Relaxed structures: amorphous Ge20Ga12Se68

A learned potential made each cell by melting and quenching, and set its density. DFT then relaxed only the atoms.

A cell of the glass (Ga10Ge16Se55), relaxed in r2SCAN-D3:
81
Lattice="13.4913 0 0 0 13.4913 0 0 0 13.4913" pbc="T T T"
Se 2.09 1.928 0.216
Se 12.286 11.672 0.534
Se 3.955 0.59 0.649
Ge 4.023 10.659 0.62
Ge 10.268 13.275 0.843
Se 6.125 11.75 0.958
Ga 8.855 8.034 1.118
Ge 10.725 2.718 1.538
Se 3.712 8.391 1.493
Se 7.434 1.571 1.567
Se 8.488 3.675 1.584
Se 1.999 11.545 1.552
Se 9.327 10.329 1.93
Se 12.321 4.428 1.956
Ga 11.777 10.344 2.539
Se 13.087 8.347 2.575
Ge 1.722 9.42 2.573
Se 5.34 5.74 2.864
Se 10.813 0.879 3.01
Se 9.095 6.662 3.01
Ga 7.231 11.083 2.986
Ga 6.969 7.096 4.031
Se 1.975 3.921 4.218
Se 11.595 4.762 4.178
Se 6.113 9.454 4.392
Se 2.178 0 4.68
Se 7.845 12.614 4.714
Se 12.318 11.511 4.754
Se 6.065 2.744 4.858
Se 2.398 9.463 4.851
Se 4.449 12.966 4.994
Ge 5.226 4.936 5.053
Ge 13.378 3.749 5.354
Ge 1.277 11.434 5.495
Se 9.407 9.072 5.654
Se 12.83 1.489 5.916
Se 3.06 5.055 6.011
Ge 7.648 10.632 5.993
Se 6.587 6.381 6.301
Ge 11.326 10.078 6.544
Se 9.951 5.2 6.992
Se 12.547 8.137 7.039
Ge 6.033 2.131 7.134
Se 4.761 0.076 7.23
Se 0.061 4.945 7.413
Se 1.119 1.547 7.5
Se 8.27 1.597 7.803
Se 1.371 11.012 7.798
Se 10.841 11.782 8.045
Se 6.971 11.015 8.188
Ga 10.949 6.93 8.422
Ge 9.447 3.543 8.572
Se 5.058 3.658 8.678
Ge 13.342 3.119 8.911
Ga 9.133 10.516 9.148
Ga 1.28 13.026 9.052
Se 8.906 8.069 9.216
Se 2.16 7.562 9.322
Se 11.233 2.179 9.406
Se 3.244 0.352 10.173
Se 12.053 5.943 10.295
Se 12.786 9.813 10.409
Se 8.453 4.522 10.508
Ge 6.47 3.245 10.555
Se 3.811 6.696 10.734
Ge 0.162 7.639 10.741
Se 1.132 3.628 10.807
Se 13.244 13.413 10.86
Se 6.87 0.979 11.172
Ge 1.556 1.37 11.45
Ga 8.792 8.449 11.626
Se 9.165 10.949 11.555
Se 3.722 10.368 11.826
Ga 11.388 10.078 12.315
Se 5.319 3.948 12.523
Ga 2.989 8.177 12.458
Se 11.039 1.663 12.96
Se 0.819 7.379 12.955
Se 10.731 7.82 13.026
Se 7.034 7.849 13.091
Ge 5.875 1.756 13.199

A cell of the glass (Ga10Ge16Se55), relaxed in r2SCAN-D3:
81
Lattice="13.4913 0 0 0 13.4913 0 0 0 13.4913" pbc="T T T"
Se 3.979 5.752 0.11
Se 9.764 1.961 0.266
Ga 5.884 6.708 1.151
Se 7.457 12.32 1.249
Se 3.654 9.439 1.329
Ge 0.647 1.18 1.384
Ge 3.715 1.305 1.578
Se 2.092 3.05 1.634
Se 7.879 5.482 1.609
Se 2.261 12.924 1.565
Se 11.226 7.67 1.928
Ge 0.05 8.084 1.984
Ga 10.534 1.627 2.461
Se 0.635 10.274 2.784
Se 12.648 1.063 3.241
Se 6.102 3.236 3.202
Se 1.426 6.591 3.363
Ga 3.357 8.236 3.354
Se 10.509 11.159 3.381
Se 4.908 1.275 3.648
Se 4.243 4.756 3.639
Se 5.358 6.832 3.676
Se 8.664 1.626 3.831
Ge 10.687 7.327 4.215
Se 10.648 4.997 4.377
Ge 12.504 10.51 4.477
Se 6.929 11.581 4.534
Se 8.553 8.136 4.831
Ge 8.964 10.484 5.024
Se 3.206 9.79 5.143
Ga 0.764 6.929 5.691
Se 12.219 8.436 5.808
Se 13.114 12.221 6.014
Ga 8.579 2.273 6.128
Se 4.955 8.96 6.527
Se 3.543 2.876 6.639
Se 7.122 4.26 6.632
Ge 6.045 11.025 6.649
Ga 11.182 4.706 6.69
Se 0.105 4.789 6.723
Se 10.805 2.353 7.142
Se 7.141 0.728 7.205
Se 9.653 11.254 7.16
Se 2.425 7.312 7.281
Se 4.353 12.674 7.276
Ge 5.624 2.503 7.62
Se 0.117 10.928 7.887
Se 10.011 6.305 8.024
Se 7.729 10.456 8.261
Ga 8.08 5.006 8.737
Ge 1.101 5.961 8.695
Se 0.857 1.311 8.906
Ga 2.83 2.672 8.951
Se 3.437 11.414 8.983
Ga 1.282 12.563 9.334
Ge 10.583 2.495 9.637
Se 13.172 7.545 9.66
Se 6.619 6.536 9.808
Se 5.034 2.184 9.862
Se 10.993 0.164 9.983
Se 8.376 3.085 10.135
Ga 11.28 6.165 10.134
Se 2.305 4.691 10.185
Se 12.199 3.96 10.424
Se 3.348 8.557 10.981
Ge 5.616 9.585 11.111
Se 7.882 13.236 11.323
Se 0.512 11.522 11.351
Se 10.112 7.581 11.652
Ge 7.92 6.748 11.77
Ge 12.401 13.147 11.882
Se 4.44 11.511 12.193
Se 13.398 1.648 12.702
Se 7.882 4.641 12.898
Ge 6.107 13.01 12.879
Se 6.854 8.452 13.149
Se 5.107 1.672 13.205
Se 0.575 7.633 13.245
Ge 2.985 7.851 13.19
Ge 9.147 13.213 13.33
Se 11.067 11.839 13.366

A cell of the glass (Ga10Ge16Se55), relaxed in r2SCAN-D3:
81
Lattice="13.4913 0 0 0 13.4913 0 0 0 13.4913" pbc="T T T"
Se 8.487 12.661 0.139
Ga 3.637 5.837 0.282
Se 2.615 3.524 0.352
Se 2.479 13.385 0.865
Se 12.316 3.738 1.192
Se 11.814 0.009 1.433
Se 6.532 4.571 1.395
Se 11.074 9.87 1.524
Ga 4.061 11.898 1.87
Ge 0.983 3.856 2.135
Se 10.054 6.366 2.065
Se 7.118 9.338 2.206
Ga 7.697 11.613 2.198
Se 4.713 5.727 2.403
Ga 9.298 8.554 2.599
Ge 12.205 1.925 2.719
Ge 8.291 5.082 2.895
Se 5.935 13.175 2.857
Se 8.747 2.743 3.029
Ga 11.292 11.841 3.031
Se 1.311 5.932 3.269
Se 0.917 2.062 3.657
Se 3.326 11.068 4.007
Se 9.164 12.455 3.982
Se 10.626 2.457 4.409
Se 7.239 5.997 4.808
Se 12.79 11.355 4.814
Se 10.126 8.821 4.935
Ge 5.276 12.031 4.959
Ge 2.046 5.485 5.511
Ga 8.772 10.732 5.626
Se 3.818 3.884 5.805
Se 2.418 7.82 5.832
Ge 9.073 6.904 5.947
Se 6.497 10.212 5.913
Se 10.923 5.43 6.241
Se 5.304 0.316 6.627
Se 7.628 0.677 6.716
Se 2.154 0.738 6.896
Ge 11.958 12.198 6.851
Se 11.855 1.063 6.979
Se 0.537 4.485 7.08
Ge 2.339 3.032 7.473
Se 9.891 11.133 7.768
Se 8.116 7.511 8.017
Ge 2.884 8.043 8.155
Se 0.163 11.286 8.24
Se 8.575 3.676 8.257
Se 11.496 6.186 8.387
Se 4.55 6.405 8.548
Se 3.735 10.179 8.584
Ga 8.326 12.924 8.652
Ge 1.066 13.384 8.836
Ge 9.3 5.747 9.156
Se 12.679 1.274 9.257
Se 0.875 7.961 9.426
Ge 5.987 9.595 9.383
Se 6.292 12.101 9.768
Se 2.95 3.106 9.947
Se 6.133 2.261 10.324
Ge 8.46 2.535 10.333
Se 9.556 0.464 10.424
Ge 3.576 5.43 10.427
Se 2.715 13.08 10.494
Ge 1.536 6.559 11.193
Se 13.229 5.057 11.437
Se 11.553 11.122 11.354
Se 8.978 5.952 11.502
Se 8.429 9.365 11.658
Ga 1.149 3.213 11.843
Se 9.608 3.737 12.024
Se 5.245 5.422 12.046
Se 13.269 1.282 12.113
Ga 6.492 12.679 12.133
Se 6.131 9.088 12.24
Se 5.662 1.408 12.448
Ge 1.263 12.93 12.363
Se 0.087 10.848 12.521
Se 4.812 11.037 13.017
Ga 9.891 10.751 13.057
Se 2.101 7.583 13.251

A cell of the glass (Ga10Ge16Se55), relaxed in r2SCAN-D3:
81
Lattice="13.4913 0 0 0 13.4913 0 0 0 13.4913" pbc="T T T"
Se 8.023 0.282 0.134
Ga 8.603 11.54 0.148
Ga 1.737 12.984 0.24
Se 0.519 3.138 0.488
Ga 3.003 10.335 0.516
Se 4.031 12.486 0.551
Se 7.246 9.678 0.827
Se 10.733 3.813 0.931
Ge 9.161 5.553 0.866
Se 0.521 7.029 0.95
Ge 9.469 9.054 1.143
Se 10.605 11.048 1.452
Se 7.115 4.604 1.586
Ge 0.878 4.953 1.951
Se 0.58 0.129 2.238
Se 10.067 7.154 2.375
Se 3.164 5.003 2.817
Ga 1.011 8.124 2.99
Se 2.634 9.991 3.019
Se 9.51 0.847 3.139
Se 7.644 12.875 3.636
Ge 1.698 12.153 3.662
Se 13.075 4.469 3.839
Se 6.234 7.198 3.842
Ge 7.4 5.146 3.858
Se 12.517 8.815 4.015
Se 3.986 13.052 4.019
Se 2.6 6.74 4.399
Se 9.586 5.258 4.752
Se 9.097 9.558 5.005
Se 6.678 3.251 5.093
Ge 1.634 4.545 5.186
Se 10.263 1.342 5.261
Se 8.297 11.715 5.521
Se 0.366 12.223 5.619
Ge 7.179 8.298 5.709
Ge 8.942 3.231 5.867
Ge 13.447 9.877 5.867
Ge 4.21 0.074 6.238
Se 1.954 8.981 6.807
Se 5.569 9.69 6.753
Se 6.308 0.493 7.052
Se 11.714 5.296 7.144
Se 7.599 6.787 7.511
Se 11.929 9.33 7.611
Se 0.448 5.723 7.681
Se 2.809 0.797 7.888
Se 8.94 3.222 8.271
Ge 0.325 8.082 8.319
Se 5.324 3.797 8.43
Se 12.741 1.845 8.462
Ge 5.947 8.137 8.522
Ge 4.992 1.53 8.844
Ge 11.219 3.691 8.818
Se 3.799 7.189 9.176
Se 12.963 12.086 9.716
Se 8.771 12.857 9.707
Se 3.179 10.953 10.099
Ga 4.207 4.973 10.187
Se 1.898 4.369 10.485
Ge 13.18 0.86 10.573
Se 0.399 8.148 10.642
Se 6.545 9.016 10.575
Se 5.295 0.429 10.841
Ga 10.824 12.451 10.837
Se 11.733 4.52 10.915
Ga 1.064 10.438 10.929
Ga 4.185 9.014 11.028
Se 9.321 10.644 11.236
Ga 7.625 0.85 11.349
Se 8.085 3.167 11.362
Se 1.891 0.843 11.61
Ga 10.268 3.133 12.184
Se 11.497 0.808 12.29
Se 8.666 6.618 12.258
Ge 2.268 3.189 12.418
Se 5.125 5.308 12.36
Se 10.294 8.329 12.429
Se 3.784 8.294 13.233
Se 4.45 3.27 13.316
Se 0.643 10.842 13.276

A cell of the glass (Ga10Ge17Se57), relaxed in r2SCAN-D3:
84
Lattice="13.6568 0 0 0 13.6568 0 0 0 13.6568" pbc="T T T"
Se 9.163 1.568 0.03
Se 2.532 7.67 0.407
Ga 3.696 9.798 0.524
Se 10.339 11.575 0.801
Se 13.575 9.756 1.051
Ga 8.627 13.246 1.226
Ge 5.399 1.288 1.369
Se 1.737 2.522 1.502
Se 6.296 12.762 1.452
Se 9.669 8.178 1.621
Ge 8.892 5.868 1.696
Ga 7.182 8.616 1.746
Se 13.311 5.647 1.784
Se 6.646 6.31 2.193
Se 3.208 0.949 2.365
Se 3.311 11.018 2.572
Se 6.57 2.977 2.707
Ge 0.991 10.78 2.926
Ge 1.313 4.39 2.979
Ge 11.165 11.983 2.977
Se 9.874 4.247 3.214
Se 3.104 5.974 3.233
Se 13.375 12.808 3.391
Ge 12 5.18 3.707
Se 6.722 9.93 3.726
Se 9.32 13.456 3.693
Se 10.637 10.278 4.548
Ge 8.478 11.221 4.484
Se 0.998 9.116 4.652
Se 13.598 3.795 4.843
Se 5.788 0.161 4.935
Ge 5.793 2.499 4.89
Se 11.655 7.173 4.992
Ge 3.86 5.533 5.4
Se 9.315 7.116 5.423
Se 3.682 3.184 5.712
Se 5.98 6.497 5.72
Se 2.202 13.602 6.093
Se 7.513 3.115 6.545
Se 13.548 9.833 6.58
Ge 7.442 11.549 6.7
Ge 4.402 13.399 6.818
Se 2.39 6.704 6.861
Se 5.124 11.152 7.033
Se 12.397 12.993 7.209
Ga 6.49 5.111 7.563
Ge 9.382 7.841 7.69
Se 8.646 13.382 7.725
Se 11.909 1.446 8.032
Ga 1.052 12.712 8.014
Se 1.482 10.372 8.228
Se 8.164 9.918 8.34
Ga 7.069 1.499 8.425
Se 11.512 7.949 8.518
Se 1.029 3.848 8.709
Se 4.821 0.947 8.795
Ge 3.8 6.667 8.752
Se 8.256 6.078 8.983
Se 4.761 4.565 9.117
Se 5.139 8.55 9.178
Ge 13.625 1.953 9.671
Ga 9.04 12.049 9.798
Se 1.311 0.119 10.139
Se 8.205 2.533 10.239
Se 11.287 11.568 10.278
Se 2.099 7.194 10.42
Ga 6.812 7.454 10.493
Ga 10.933 9.201 10.49
Ge 1.059 4.995 10.781
Se 8.604 8.89 11.459
Se 7.393 12.447 11.483
Se 12.498 4.935 11.613
Se 12.775 2.578 11.806
Ge 7.555 1.126 12.026
Se 12.166 8.066 12.183
Se 5.897 6.179 12.294
Se 2.642 11.05 12.338
Se 2.629 4.261 12.378
Ge 3.547 6.46 12.371
Se 5.422 2.006 12.761
Ga 9.985 7.487 12.921
Se 9.314 5.207 13.12
Se 0.523 11.474 13.213
Se 6.021 9.662 13.57

A cell of the glass (Ga10Ge16Se55), relaxed in r2SCAN-D3:
81
Lattice="13.4913 0 0 0 13.4913 0 0 0 13.4913" pbc="T T T"
Se 9.663 9.343 0.117
Ge 10.53 1.34 0.209
Ge 11.352 7.632 0.152
Ge 2.496 7.235 0.547
Se 1.339 5.129 0.967
Se 4.728 6.882 1.213
Se 9.417 13.021 1.262
Se 7.34 0.613 1.426
Se 1.865 9.316 1.361
Se 11.371 3.117 1.55
Se 1.424 1.67 1.679
Se 8.213 6.546 1.835
Se 6.736 10.5 1.903
Ge 8.463 8.911 2.088
Se 12.599 11.392 2.132
Se 12.172 7.089 2.285
Ga 13.299 9.165 2.593
Se 12.835 1.761 2.797
Ga 2.276 3.588 2.805
Ge 4.188 6.156 3.43
Se 4.558 3.855 3.483
Se 6.924 0.529 3.706
Se 3.917 11.434 3.739
Se 8.198 5.436 3.907
Ge 6.236 11.71 3.931
Se 9.909 9.109 3.993
Se 2.006 6.616 4.353
Ga 12.771 11.901 4.422
Se 0.916 4.546 4.532
Se 5.403 7.892 4.475
Se 1.083 0.051 4.878
Se 10.556 12.835 4.96
Se 0.159 9.676 5.143
Ga 9.291 7.062 5.227
Ga 9.362 10.801 5.665
Se 11.454 6.398 5.926
Ge 3.074 11.995 5.981
Se 7.056 11.088 6.067
Se 4.617 0.385 6.324
Se 11.977 2.556 6.298
Ge 5.747 7.039 6.623
Ge 12.241 8.445 6.7
Ge 0.391 1.155 6.904
Ga 10.979 0.366 7.126
Se 5.468 4.811 7.137
Se 7.941 7.869 7.106
Se 10.684 10.034 7.594
Se 1.99 2.581 7.821
Se 9.072 4.274 8.15
Se 0.441 7.712 8.232
Se 12.921 12.95 8.195
Se 4.374 8.146 8.255
Se 9.042 0.69 8.403
Ge 3.651 0.934 8.365
Ga 11.391 3.912 8.356
Ga 8.618 6.418 9.001
Se 13.226 5.608 9.154
Ge 4.605 5.707 9.324
Se 2.658 12.64 9.582
Se 5.313 2.03 9.67
Se 6.532 12.389 9.699
Se 10.168 8.005 9.821
Se 7.734 10.366 9.913
Ga 5.937 8.811 10.1
Se 12.206 2.616 10.172
Ge 10.285 1.212 10.342
Se 6.738 6.529 10.588
Ga 11.923 6.743 10.87
Ge 4.553 11.98 10.93
Se 11.055 12.613 11.183
Se 1.913 2.689 11.421
Se 2.667 6.704 11.669
Se 4.35 9.77 11.65
Ge 4.148 1.926 11.753
Se 8.968 2.165 12.079
Se 12.97 8.481 12.126
Ge 2.766 4.522 12.603
Se 10.69 5.606 12.575
Se 12.414 0.232 12.727
Se 4.36 13.361 12.88
Se 4.931 3.69 13.127
